Relaxed structures from a DFT study of the reaction O-AlMe2* + O3 → O-AlMe(OOOMe)* (oxidant's insertion; following O-H* + AlMe3 → O-AlMe2* + CH4; the grafted Al is bonded to one O and one OH of the surface) on hydroxylated α-Al2O3(0001), with 15.3 bridging OH per nm²

They can include metastable forms and reference structures, such as a clean host or a free molecule. Learned potentials proposed many of the starting structures, and made any amorphous part.

A slab (Al50C2H26O87, net moment 2 μB), relaxed in r2SCAN+rVV10 with the first 35 atoms held:
165
Lattice="12.5758 0 0 -6.2879 10.891 0 0 0 25" pbc="T T F"
Al 0.001 0 6
Al 8.085 1.556 6
Al 3.594 3.112 6
Al -0.897 4.668 6
Al 7.187 6.224 6
Al 2.696 7.78 6
Al -1.796 9.335 6
O 11.002 0.59 6.137
O 1.299 1.069 6.137
O 3.871 1.453 6.137
O 6.511 2.146 6.137
O 9.383 2.625 6.137
O -0.621 3.009 6.137
O 2.019 3.702 6.137
O 4.892 4.181 6.137
O 7.464 4.565 6.137
O -2.472 5.258 6.137
O 0.401 5.737 6.137
O 2.972 6.121 6.137
O 5.612 6.814 6.137
O -4.091 7.293 6.137
O -1.519 7.677 6.137
O 1.121 8.369 6.137
O 3.994 8.848 6.137
O 6.565 9.233 6.137
O -3.37 9.925 6.137
O -0.498 10.404 6.137
O 2.074 10.788 6.137
Al 5.39 1.038 7.002
Al 0.899 2.594 7.002
Al 8.984 4.149 7.002
Al 4.492 5.705 7.002
Al 0.001 7.261 7.002
Al -4.49 8.817 7.002
Al 3.594 10.373 7.002
Al 2.693 0.52 7.281
Al 10.782 2.075 7.285
Al 6.289 3.631 7.281
Al 1.797 5.184 7.282
Al -2.695 6.741 7.281
Al 5.394 8.299 7.28
Al 0.898 9.856 7.277
O 4.275 0.066 8.276
O 6.791 0.557 8.28
O 9.595 0.929 8.285
O -0.217 1.624 8.283
O 2.297 2.117 8.28
O 5.106 2.487 8.281
O 7.869 3.174 8.281
O 10.383 3.669 8.282
O 0.615 4.048 8.282
O 3.378 4.732 8.277
O 5.892 5.224 8.273
O 8.701 5.598 8.277
O -1.112 6.29 8.284
O 1.396 6.787 8.277
O 4.21 7.156 8.274
O 6.972 7.845 8.278
O -3.091 8.337 8.274
O -0.281 8.713 8.28
O 2.477 9.402 8.275
O 4.992 9.895 8.282
O -4.776 10.268 8.279
Al 2.699 7.781 9.116
Al -1.799 9.334 9.136
Al 0.005 0.004 9.16
Al 8.085 1.556 9.152
Al 3.588 3.114 9.157
Al -0.894 4.667 9.159
Al 7.189 6.219 9.151
Al 5.38 1.048 9.606
Al 0.901 2.601 9.624
Al 8.984 4.145 9.614
Al 4.495 5.695 9.612
Al 0 7.257 9.616
Al -4.5 8.814 9.612
Al 3.601 10.372 9.614
O 2.951 6.323 10.436
O 5.807 6.696 10.449
O 8.37 0.095 10.487
O 11.186 0.478 10.472
O 1.108 0.963 10.469
O 3.864 1.674 10.464
O 6.702 2.019 10.472
O 9.201 2.508 10.469
O -0.618 3.236 10.475
O 2.198 3.598 10.484
O 4.713 4.067 10.461
O 7.466 4.779 10.463
O -2.286 5.143 10.468
O 0.217 5.643 10.485
O 8.305 7.183 10.459
O -1.517 7.903 10.464
O 1.309 8.279 10.475
O 3.799 8.74 10.463
O 6.559 9.455 10.466
O -3.191 9.814 10.459
O -0.692 10.305 10.453
Al 0.872 9.863 11.344
Al 2.685 0.519 11.395
Al 10.789 2.07 11.401
Al 6.293 3.621 11.394
Al -2.698 6.735 11.389
Al 5.412 8.29 11.405
Al 1.788 5.206 11.476
Al 2.728 7.716 11.632
Al 12.543 0.008 11.742
Al 8.082 1.573 11.729
Al 3.571 3.134 11.722
Al -0.92 4.685 11.73
Al 7.166 6.236 11.722
Al -1.837 9.349 11.692
O 4.262 7.297 12.489
O 6.975 0.409 12.607
H 4.796 0.628 12.633
O 9.61 1.088 12.585
O -0.421 1.537 12.636
O 2.44 2.001 12.605
O 5.114 2.636 12.566
O 7.662 3.083 12.632
O -2.047 3.55 12.612
O 0.609 4.26 12.616
O 3.187 4.646 12.622
O 6.041 5.101 12.6
O 8.707 5.762 12.567
O -1.334 6.21 12.628
H -0.574 6.811 12.636
O 6.782 7.761 12.615
O -2.94 8.225 12.603
O -0.278 8.922 12.591
O 5.106 9.77 12.599
O -4.771 10.431 12.566
O -2.214 10.867 12.618
H 0.34 2.141 12.673
H 8.409 3.704 12.668
H 3.918 5.284 12.671
O 1.611 6.731 12.682
H 7.534 8.374 12.652
O 2.276 9.184 12.791
H 3.074 9.75 12.883
H -1.656 3.286 13.449
H 4.316 7.413 13.448
H -2.562 7.956 13.444
H -0.342 9.409 13.419
H 7.335 0.192 13.469
H 9.784 1.361 13.486
H 2.784 1.744 13.463
H 5.271 2.905 13.471
H 0.746 4.607 13.504
H 6.395 4.852 13.456
H 8.865 6.02 13.475
H 5.357 9.5 13.488
H -4.608 10.635 13.486
Al 1.636 7.847 14.016
H 2.369 4.588 14.831
O 3.197 7.567 14.932
H -0.651 7.677 15.164
C 0.264 8.246 15.357
H -0.031 9.3 15.434
O 4.458 9.367 15.547
C 1.639 4.619 15.63
H 0.964 3.789 15.786
O 3.392 8.749 15.816
H 1.642 5.441 16.33
H 0.614 7.966 16.354

A slab (Al50C2H26O87), relaxed in r2SCAN+rVV10 with the first 35 atoms held:
165
Lattice="12.5758 0 0 -6.2879 10.891 0 0 0 25" pbc="T T F"
Al 0.001 0 6
Al 8.085 1.556 6
Al 3.594 3.112 6
Al -0.897 4.668 6
Al 7.187 6.224 6
Al 2.696 7.78 6
Al -1.796 9.335 6
O 11.002 0.59 6.137
O 1.299 1.069 6.137
O 3.871 1.453 6.137
O 6.511 2.146 6.137
O 9.383 2.625 6.137
O -0.621 3.009 6.137
O 2.019 3.702 6.137
O 4.892 4.181 6.137
O 7.464 4.565 6.137
O -2.472 5.258 6.137
O 0.401 5.737 6.137
O 2.972 6.121 6.137
O 5.612 6.814 6.137
O -4.091 7.293 6.137
O -1.519 7.677 6.137
O 1.121 8.369 6.137
O 3.994 8.848 6.137
O 6.565 9.233 6.137
O -3.37 9.925 6.137
O -0.498 10.404 6.137
O 2.074 10.788 6.137
Al 5.39 1.038 7.002
Al 0.899 2.594 7.002
Al 8.984 4.149 7.002
Al 4.492 5.705 7.002
Al 0.001 7.261 7.002
Al -4.49 8.817 7.002
Al 3.594 10.373 7.002
Al 2.695 0.519 7.283
Al 10.78 2.073 7.281
Al 6.29 3.63 7.281
Al 1.798 5.188 7.281
Al -2.695 6.743 7.278
Al 5.39 8.299 7.281
Al 0.9 9.854 7.28
O 4.274 0.068 8.282
O 6.788 0.558 8.276
O 9.598 0.931 8.278
O -0.213 1.622 8.279
O 2.298 2.122 8.289
O 5.107 2.492 8.285
O 7.869 3.175 8.281
O 10.379 3.669 8.272
O 0.62 4.046 8.284
O 3.38 4.729 8.285
O 5.889 5.221 8.28
O 8.698 5.599 8.276
O -1.118 6.289 8.272
O 1.401 6.783 8.277
O 4.207 7.154 8.28
O 6.972 7.845 8.277
O -3.093 8.34 8.275
O -0.284 8.712 8.279
O 2.477 9.4 8.278
O 4.994 9.894 8.276
O -4.773 10.271 8.278
Al -0.906 4.666 9.139
Al 7.19 6.223 9.148
Al 0.002 0 9.152
Al 8.087 1.55 9.154
Al 3.6 3.111 9.157
Al 2.696 7.783 9.159
Al -1.799 9.335 9.155
Al 5.39 1.032 9.614
Al 0.898 2.597 9.618
Al 8.977 4.142 9.612
Al 4.497 5.706 9.61
Al -0.01 7.274 9.602
Al -4.489 8.817 9.611
Al 3.591 10.37 9.612
O -0.633 3.229 10.445
O 0.193 5.641 10.442
O 8.359 0.112 10.461
O 11.19 0.475 10.464
O 1.119 0.971 10.472
O 3.866 1.679 10.467
O 6.697 2.029 10.461
O 9.195 2.512 10.467
O 2.218 3.612 10.504
O 4.697 4.084 10.501
O 7.461 4.784 10.464
O -2.294 5.14 10.461
O 2.971 6.32 10.461
O 5.809 6.7 10.451
O 8.304 7.185 10.462
O -1.528 7.896 10.455
O 1.312 8.238 10.473
O 3.803 8.738 10.456
O 6.569 9.461 10.457
O -3.185 9.81 10.469
O -0.684 10.29 10.462
Al 1.741 5.228 11.331
Al 2.701 0.507 11.393
Al 10.778 2.065 11.39
Al 6.304 3.618 11.382
Al -2.69 6.736 11.388
Al 5.398 8.306 11.371
Al 0.903 9.84 11.389
Al 12.559 0.023 11.727
Al 8.061 1.558 11.732
Al 3.577 3.107 11.738
Al -0.93 4.672 11.706
Al 7.168 6.248 11.716
Al -1.805 9.344 11.73
Al 2.672 7.751 11.754
O 0.64 4.192 12.496
O 4.269 7.33 12.503
O -0.258 8.854 12.544
O 6.93 0.427 12.591
H 4.845 0.575 12.641
O 9.607 1.09 12.562
O -0.421 1.544 12.623
O 2.457 1.999 12.632
H 0.327 2.165 12.642
O 5.133 2.637 12.554
O 7.662 3.092 12.625
O -2.045 3.55 12.604
O 6.03 5.112 12.608
O 8.703 5.762 12.566
O -1.31 6.193 12.616
H -0.56 6.811 12.648
O 6.775 7.77 12.615
O -2.933 8.213 12.611
H 7.532 8.377 12.646
O 2.287 9.302 12.623
O 5.142 9.785 12.601
O -4.762 10.436 12.567
O -2.212 10.87 12.623
H 8.422 3.698 12.652
H 4.189 5.107 12.689
O 1.691 6.562 12.69
H 3.042 9.916 12.653
O 3.33 4.631 12.821
H 0.69 4.382 13.441
H 6.415 4.828 13.441
H 4.472 7.465 13.428
H -2.553 7.939 13.449
H 5.503 9.485 13.438
H 7.229 0.149 13.462
H 9.777 1.279 13.485
H 2.846 1.696 13.456
H 5.339 2.8 13.473
H -1.685 3.276 13.451
H 8.868 6.016 13.474
H -0.017 8.97 13.466
H -4.6 10.667 13.481
Al 2.439 5.74 14.078
H 4.822 6.215 15.069
O 1.096 8.405 15.086
H 1.251 3.649 15.237
H 0.117 5.001 15.156
H 3.846 7.678 15.205
O 1.842 10.434 15.191
C 1.177 4.743 15.273
C 3.807 6.583 15.263
O 1.913 9.231 15.588
H 1.435 5.029 16.297
H 3.585 6.351 16.308

A slab (Al50C2H26O87), relaxed in r2SCAN+rVV10 with the first 35 atoms held:
165
Lattice="12.5758 0 0 -6.2879 10.891 0 0 0 25" pbc="T T F"
Al 0.001 0 6
Al 8.085 1.556 6
Al 3.594 3.112 6
Al -0.897 4.668 6
Al 7.187 6.224 6
Al 2.696 7.78 6
Al -1.796 9.335 6
O 11.002 0.59 6.137
O 1.299 1.069 6.137
O 3.871 1.453 6.137
O 6.511 2.146 6.137
O 9.383 2.625 6.137
O -0.621 3.009 6.137
O 2.019 3.702 6.137
O 4.892 4.181 6.137
O 7.464 4.565 6.137
O -2.472 5.258 6.137
O 0.401 5.737 6.137
O 2.972 6.121 6.137
O 5.612 6.814 6.137
O -4.091 7.293 6.137
O -1.519 7.677 6.137
O 1.121 8.369 6.137
O 3.994 8.848 6.137
O 6.565 9.233 6.137
O -3.37 9.925 6.137
O -0.498 10.404 6.137
O 2.074 10.788 6.137
Al 5.39 1.038 7.002
Al 0.899 2.594 7.002
Al 8.984 4.149 7.002
Al 4.492 5.705 7.002
Al 0.001 7.261 7.002
Al -4.49 8.817 7.002
Al 3.594 10.373 7.002
Al 2.695 0.518 7.283
Al 10.779 2.073 7.28
Al 6.29 3.63 7.281
Al 1.798 5.189 7.28
Al -2.696 6.743 7.278
Al 5.39 8.299 7.282
Al 0.9 9.854 7.281
O 4.275 0.067 8.284
O 6.788 0.557 8.278
O 9.598 0.932 8.278
O -0.212 1.622 8.279
O 2.298 2.122 8.289
O 5.108 2.489 8.283
O 7.868 3.175 8.282
O 10.378 3.669 8.272
O 0.619 4.047 8.285
O 3.378 4.728 8.282
O 5.89 5.221 8.279
O 8.697 5.599 8.278
O -1.119 6.289 8.274
O 1.399 6.784 8.279
O 4.206 7.153 8.277
O 6.973 7.847 8.276
O -3.092 8.34 8.276
O -0.285 8.713 8.28
O 2.476 9.399 8.279
O 4.993 9.894 8.276
O -4.773 10.271 8.28
Al -0.908 4.665 9.137
Al 7.187 6.225 9.149
Al 0.001 -0.001 9.153
Al 8.088 1.549 9.154
Al 3.603 3.112 9.152
Al 2.699 7.782 9.163
Al -1.799 9.335 9.154
Al 5.392 1.031 9.614
Al 0.898 2.596 9.616
Al 8.972 4.145 9.613
Al 4.498 5.706 9.609
Al -0.009 7.275 9.601
Al -4.492 8.816 9.612
Al 3.592 10.367 9.615
O -0.631 3.231 10.447
O 0.191 5.641 10.444
O 5.809 6.709 10.443
O 8.361 0.115 10.463
O 11.191 0.478 10.462
O 1.119 0.971 10.473
O 3.865 1.673 10.466
O 6.696 2.028 10.466
O 9.196 2.516 10.465
O 2.214 3.61 10.504
O 4.694 4.073 10.487
O 7.457 4.785 10.468
O -2.295 5.141 10.463
O 2.971 6.32 10.455
O 8.304 7.186 10.463
O -1.525 7.897 10.461
O 1.306 8.235 10.479
O 3.8 8.735 10.455
O 6.569 9.462 10.46
O -3.184 9.809 10.47
O -0.679 10.292 10.469
Al 1.744 5.231 11.314
Al 2.698 0.504 11.395
Al 10.779 2.067 11.387
Al 6.301 3.617 11.395
Al -2.694 6.736 11.388
Al 5.392 8.308 11.379
Al 0.914 9.839 11.391
Al 12.558 0.022 11.729
Al 8.064 1.569 11.729
Al 3.582 3.094 11.726
Al -0.93 4.674 11.704
Al 7.161 6.246 11.716
Al -1.807 9.345 11.726
Al 2.672 7.761 11.764
O 0.641 4.197 12.511
O 4.264 7.356 12.508
O 6.941 0.43 12.61
O 9.607 1.1 12.564
O -0.419 1.547 12.623
O 2.457 1.999 12.631
H 0.332 2.164 12.639
O 5.131 2.633 12.562
O 7.656 3.094 12.626
O -2.04 3.552 12.607
H 4.217 5.096 12.638
O 5.988 5.124 12.558
O 8.698 5.761 12.566
O -1.312 6.192 12.62
O 6.773 7.766 12.622
O -2.934 8.213 12.613
O -0.265 8.851 12.565
O 2.269 9.303 12.628
O 5.133 9.795 12.589
O -4.763 10.436 12.569
O -2.212 10.867 12.627
H 4.834 0.585 12.651
H 8.398 3.72 12.665
O 1.702 6.552 12.692
H -0.565 6.814 12.655
H 7.529 8.376 12.651
H 3.041 9.892 12.659
O 3.355 4.621 12.794
H 7.326 0.148 13.443
H -1.669 3.271 13.446
H 4.468 7.335 13.45
H -2.545 7.934 13.445
H 5.431 9.49 13.448
H 9.784 1.322 13.478
H 2.848 1.704 13.458
H 5.323 2.839 13.478
H 0.651 4.383 13.457
H 6.118 4.941 13.494
H 8.86 6.019 13.473
H -0.076 9.078 13.475
H -4.603 10.678 13.481
Al 2.453 5.671 14.017
O 3.744 6.549 14.934
H 6.373 6.918 15.208
H 1.351 3.678 15.323
C 1.283 4.772 15.325
H 0.219 5.032 15.252
O 5.484 5.051 15.425
H 7.423 5.514 15.558
C 6.475 6.003 15.796
O 4.206 5.563 15.875
H 1.602 5.091 16.321
H 6.422 6.209 16.866

A slab (Al50C2H26O87), relaxed in r2SCAN+rVV10 with the first 35 atoms held:
165
Lattice="12.5758 0 0 -6.2879 10.891 0 0 0 25" pbc="T T F"
Al 0.001 0 6
Al 8.085 1.556 6
Al 3.594 3.112 6
Al -0.897 4.668 6
Al 7.187 6.224 6
Al 2.696 7.78 6
Al -1.796 9.335 6
O 11.002 0.59 6.137
O 1.299 1.069 6.137
O 3.871 1.453 6.137
O 6.511 2.146 6.137
O 9.383 2.625 6.137
O -0.621 3.009 6.137
O 2.019 3.702 6.137
O 4.892 4.181 6.137
O 7.464 4.565 6.137
O -2.472 5.258 6.137
O 0.401 5.737 6.137
O 2.972 6.121 6.137
O 5.612 6.814 6.137
O -4.091 7.293 6.137
O -1.519 7.677 6.137
O 1.121 8.369 6.137
O 3.994 8.848 6.137
O 6.565 9.233 6.137
O -3.37 9.925 6.137
O -0.498 10.404 6.137
O 2.074 10.788 6.137
Al 5.39 1.038 7.002
Al 0.899 2.594 7.002
Al 8.984 4.149 7.002
Al 4.492 5.705 7.002
Al 0.001 7.261 7.002
Al -4.49 8.817 7.002
Al 3.594 10.373 7.002
Al 2.695 0.519 7.283
Al 10.78 2.073 7.28
Al 6.29 3.63 7.281
Al 1.798 5.188 7.281
Al -2.695 6.743 7.278
Al 5.39 8.299 7.282
Al 0.9 9.854 7.28
O 4.275 0.068 8.284
O 6.788 0.557 8.277
O 9.598 0.931 8.277
O -0.212 1.621 8.277
O 2.298 2.123 8.289
O 5.109 2.491 8.286
O 7.868 3.175 8.281
O 10.378 3.669 8.271
O 0.62 4.047 8.284
O 3.381 4.729 8.285
O 5.89 5.222 8.282
O 8.697 5.599 8.277
O -1.12 6.29 8.27
O 1.4 6.783 8.277
O 4.208 7.152 8.279
O 6.971 7.845 8.279
O -3.093 8.34 8.277
O -0.286 8.713 8.279
O 2.477 9.399 8.278
O 4.993 9.893 8.276
O -4.773 10.271 8.279
Al -0.909 4.665 9.14
Al 7.19 6.223 9.149
Al 0.002 0.001 9.151
Al 8.088 1.549 9.151
Al 3.602 3.111 9.158
Al 2.698 7.781 9.158
Al -1.8 9.335 9.155
Al 5.39 1.031 9.614
Al 0.899 2.599 9.618
Al 8.977 4.144 9.611
Al 4.495 5.705 9.61
Al -0.013 7.276 9.599
Al -4.491 8.817 9.612
Al 3.593 10.366 9.613
O -0.636 3.228 10.438
O 0.184 5.643 10.433
O 8.362 0.112 10.462
O 11.19 0.475 10.462
O 1.12 0.972 10.471
O 3.866 1.679 10.468
O 6.701 2.025 10.463
O 9.196 2.513 10.464
O 2.226 3.618 10.502
O 4.702 4.083 10.502
O 7.46 4.784 10.466
O -2.296 5.139 10.462
O 2.973 6.32 10.461
O 5.804 6.699 10.46
O 8.302 7.185 10.463
O -1.527 7.9 10.457
O 1.307 8.237 10.471
O 3.803 8.734 10.456
O 6.568 9.46 10.459
O -3.185 9.812 10.47
O -0.68 10.293 10.47
Al 1.722 5.23 11.315
Al 2.701 0.511 11.397
Al 10.781 2.067 11.384
Al 6.309 3.613 11.379
Al -2.689 6.734 11.388
Al 5.393 8.305 11.375
Al 0.911 9.836 11.39
Al 12.558 0.023 11.725
Al 8.069 1.56 11.726
Al 3.584 3.112 11.741
Al -0.927 4.67 11.713
Al 7.167 6.25 11.718
Al 2.665 7.758 11.75
Al -1.809 9.345 11.729
O 5.143 2.624 12.547
O 0.641 4.19 12.48
O 4.256 7.336 12.536
O 6.945 0.428 12.611
H 4.833 0.586 12.648
O 9.61 1.091 12.562
O -0.421 1.546 12.619
O 2.455 2.008 12.624
H 0.323 2.173 12.634
O 7.667 3.092 12.624
O -2.046 3.547 12.605
H 8.427 3.699 12.65
O 6.032 5.108 12.613
O 8.7 5.761 12.567
O -1.316 6.192 12.612
O 6.771 7.769 12.618
O -2.934 8.212 12.614
H 7.528 8.378 12.648
O -0.263 8.851 12.558
O 2.273 9.297 12.627
O 5.141 9.786 12.601
O -4.763 10.439 12.569
O -2.213 10.869 12.628
H 4.287 5.054 12.725
O 1.692 6.547 12.67
H -0.561 6.801 12.667
H 3.038 9.896 12.653
O 3.4 4.624 12.862
H 7.328 0.137 13.442
H -1.669 3.284 13.448
H 0.74 4.305 13.448
H 6.423 4.825 13.445
H 4.431 7.576 13.446
H -2.547 7.929 13.446
H 5.505 9.498 13.441
H 9.792 1.321 13.473
H 2.799 1.737 13.478
H 5.345 2.786 13.467
H 8.87 6.014 13.475
H -0.068 9.039 13.475
H -4.599 10.668 13.483
Al 2.539 5.792 14.017
O 1.44 4.653 14.908
H 4.703 6.577 15.241
C 3.625 6.757 15.335
H 3.472 7.842 15.285
O 0.601 5.65 15.559
H 3.34 6.455 16.345
H 0.64 3.574 17.036
O 0.909 5.624 16.955
H -0.822 4.56 17.382
C 0.262 4.486 17.502
H 0.526 4.499 18.56

A slab (Al50C2H26O87), relaxed in r2SCAN+rVV10 with the first 35 atoms held:
165
Lattice="12.5758 0 0 -6.2879 10.891 0 0 0 25" pbc="T T F"
Al 0.001 0 6
Al 8.085 1.556 6
Al 3.594 3.112 6
Al -0.897 4.668 6
Al 7.187 6.224 6
Al 2.696 7.78 6
Al -1.796 9.335 6
O 11.002 0.59 6.137
O 1.299 1.069 6.137
O 3.871 1.453 6.137
O 6.511 2.146 6.137
O 9.383 2.625 6.137
O -0.621 3.009 6.137
O 2.019 3.702 6.137
O 4.892 4.181 6.137
O 7.464 4.565 6.137
O -2.472 5.258 6.137
O 0.401 5.737 6.137
O 2.972 6.121 6.137
O 5.612 6.814 6.137
O -4.091 7.293 6.137
O -1.519 7.677 6.137
O 1.121 8.369 6.137
O 3.994 8.848 6.137
O 6.565 9.233 6.137
O -3.37 9.925 6.137
O -0.498 10.404 6.137
O 2.074 10.788 6.137
Al 5.39 1.038 7.002
Al 0.899 2.594 7.002
Al 8.984 4.149 7.002
Al 4.492 5.705 7.002
Al 0.001 7.261 7.002
Al -4.49 8.817 7.002
Al 3.594 10.373 7.002
Al 2.694 0.516 7.282
Al 10.778 2.073 7.282
Al 6.292 3.63 7.281
Al 1.797 5.191 7.277
Al -2.695 6.744 7.279
Al 5.39 8.298 7.282
Al 0.9 9.855 7.281
O 4.272 0.07 8.285
O 6.787 0.56 8.28
O 9.599 0.933 8.28
O -0.214 1.621 8.285
O 2.296 2.116 8.286
O 5.106 2.488 8.284
O 7.871 3.174 8.284
O 10.385 3.666 8.28
O 0.615 4.043 8.284
O 3.378 4.728 8.274
O 5.893 5.22 8.278
O 8.702 5.596 8.281
O -1.12 6.292 8.272
O 1.398 6.787 8.274
O 4.211 7.155 8.27
O 6.976 7.843 8.277
O -3.093 8.34 8.276
O -0.288 8.717 8.278
O 2.477 9.403 8.278
O 4.992 9.894 8.277
O -4.776 10.27 8.281
Al 3.599 3.114 9.14
Al -0.908 4.671 9.146
Al 8.089 1.551 9.158
Al 7.193 6.221 9.154
Al 2.702 7.786 9.16
Al -1.802 9.337 9.155
Al 6.285 10.884 9.154
Al 5.392 1.036 9.616
Al 0.893 2.586 9.605
Al 8.981 4.143 9.622
Al 4.511 5.708 9.601
Al -0.011 7.286 9.598
Al -4.496 8.807 9.613
Al 3.589 10.365 9.62
O 0.191 5.64 10.426
O 2.98 6.331 10.42
O 5.815 6.703 10.44
O 8.359 0.122 10.463
O 11.187 0.474 10.473
O 1.107 0.964 10.479
O 3.854 1.677 10.475
O 6.692 2.035 10.472
O 9.206 2.518 10.477
O -0.603 3.222 10.487
O 2.207 3.608 10.478
O 4.693 4.072 10.476
O 7.461 4.781 10.47
O -2.279 5.13 10.472
O 8.311 7.18 10.468
O -1.525 7.904 10.461
O 1.303 8.25 10.465
O 3.798 8.733 10.459
O 6.559 9.445 10.463
O -3.19 9.808 10.467
O -0.689 10.3 10.472
Al 1.77 5.263 11.248
Al 2.683 0.501 11.377
Al 10.789 2.065 11.411
Al 6.297 3.623 11.412
Al -2.678 6.731 11.392
Al 5.377 8.27 11.398
Al 0.907 9.849 11.393
Al 8.067 1.575 11.733
Al 3.591 3.116 11.702
Al -0.886 4.676 11.729
Al 7.174 6.233 11.725
Al -1.816 9.358 11.733
Al 6.245 10.855 11.727
Al 2.652 7.772 11.772
O 5.998 5.12 12.545
O 4.231 7.319 12.506
O 4.042 0.006 12.621
O 6.931 0.445 12.603
O 9.607 1.107 12.574
O 2.379 2.061 12.618
O 5.099 2.648 12.584
O 7.653 3.091 12.632
H 1.069 3.4 12.607
O -1.972 3.545 12.636
O 0.741 4.309 12.575
O 8.721 5.752 12.564
O -1.284 6.202 12.608
O 1.621 6.583 12.619
H -0.529 6.815 12.642
O 6.774 7.748 12.627
O -2.931 8.215 12.619
H 7.531 8.355 12.645
O -0.275 8.877 12.564
O 2.258 9.316 12.627
O 5.113 9.747 12.592
O -4.765 10.44 12.555
H 4.801 0.613 12.657
O -0.447 1.455 12.679
H 8.375 3.737 12.682
O 3.245 4.626 12.73
H 4.044 5.199 12.663
H 3.032 9.902 12.662
H 0.4 1.893 12.804
H 7.291 0.168 13.449
H -2.537 7.932 13.448
H 9.774 1.328 13.49
H 2.733 1.788 13.47
H 5.278 2.894 13.493
H -1.614 3.303 13.493
H 5.995 5.001 13.502
H 8.883 5.98 13.479
H 4.306 7.217 13.465
H -0.062 9.057 13.48
H 5.386 9.445 13.46
H -4.559 10.546 13.482
Al 2.054 5.487 13.94
O 3.399 6.401 14.832
H -0.064 4.943 15.245
H 1.04 3.589 15.349
O 5.292 5.098 15.314
C 0.993 4.685 15.378
H 5.91 7.08 15.374
H 7.148 5.81 15.56
O 3.931 5.427 15.732
C 6.136 6.116 15.835
H 1.293 4.992 16.382
H 6.044 6.168 16.921
